Relaxed crystal structures

In11Sb3O24 (P1), relaxed in r2SCAN:
{"group": "P1", "cell": {"a": 8.06, "b": 8.094, "c": 8.145, "alpha": 71.08, "beta": 72.17, "gamma": 72.23}, "sites": [["In", "1a", 0, 0, 0], ["In", "1a", 0.0181, 0.7977, 0.6722], ["In", "1a", 0.124, 0.6044, 0.3216], ["In", "1a", 0.1923, 0.3306, 0.9696], ["In", "1a", 0.2972, 0.1337, 0.6087], ["In", "1a", 0.333, 0.9276, 0.2862], ["In", "1a", 0.4827, 0.5056, 0.5021], ["In", "1a", 0.5174, 0.2956, 0.186], ["In", "1a", 0.6998, 0.8227, 0.4557], ["In", "1a", 0.8022, 0.633, 0.113], ["In", "1a", 0.8324, 0.4356, 0.7851], ["Sb", "1a", 0.4126, 0.7153, 0.8964], ["Sb", "1a", 0.618, 0.113, 0.8304], ["Sb", "1a", 0.9098, 0.2097, 0.3926], ["O", "1a", 0.0462, 0.1349, 0.1684], ["O", "1a", 0.0851, 0.2269, 0.8077], ["O", "1a", 0.1276, 0.0773, 0.4814], ["O", "1a", 0.1957, 0.8563, 0.8022], ["O", "1a", 0.2359, 0.7103, 0.4794], ["O", "1a", 0.2785, 0.7996, 0.1136], ["O", "1a", 0.3264, 0.386, 0.4064], ["O", "1a", 0.3266, 0.4899, 0.0282], ["O", "1a", 0.4225, 0.2988, 0.7299], ["O", "1a", 0.4245, 0.1208, 0.0554], ["O", "1a", 0.4891, 0.042, 0.3898], ["O", "1a", 0.5003, 0.9521, 0.7739], ["O", "1a", 0.5411, 0.6392, 0.6736], ["O", "1a", 0.584, 0.7185, 0.3069], ["O", "1a", 0.6325, 0.5813, 0.9816], ["O", "1a", 0.6896, 0.3485, 0.3101], ["O", "1a", 0.7239, 0.2142, 0.9717], ["O", "1a", 0.7747, 0.2728, 0.6312], ["O", "1a", 0.8141, 0.9077, 0.885], ["O", "1a", 0.828, 0.9869, 0.5123], ["O", "1a", 0.9104, 0.7979, 0.2076], ["O", "1a", 0.9124, 0.6283, 0.5628], ["O", "1a", 0.9923, 0.554, 0.8901], ["O", "1a", 0.9922, 0.4334, 0.2727]]}

ZnInGaO4 (C2/m), relaxed in r2SCAN:
{"group": "C2/m", "cell": {"a": 17.31, "b": 3.297, "c": 5.745, "beta": 95.67}, "sites": [["In", "4i", 0.2536, 0, 0.2519], ["Ga", "4i", 0.0713, 0, 0.8623], ["Zn", "4i", 0.5771, 0, 0.359], ["O", "4i", 0.1846, 0, 0.905], ["O", "4i", 0.6913, 0, 0.3908], ["O", "4i", 0.9485, 0, 0.8215], ["O", "4i", 0.4369, 0, 0.301]]}

In2O3 (Ia-3), relaxed in r2SCANh:
{"group": "Ia-3", "cell": {"a": 10.124}, "sites": [["In", "8b", 0.25, 0.25, 0.25], ["In", "24d", 0.4661, 0, 0.25], ["O", "48e", 0.3901, 0.1546, 0.3822]]}
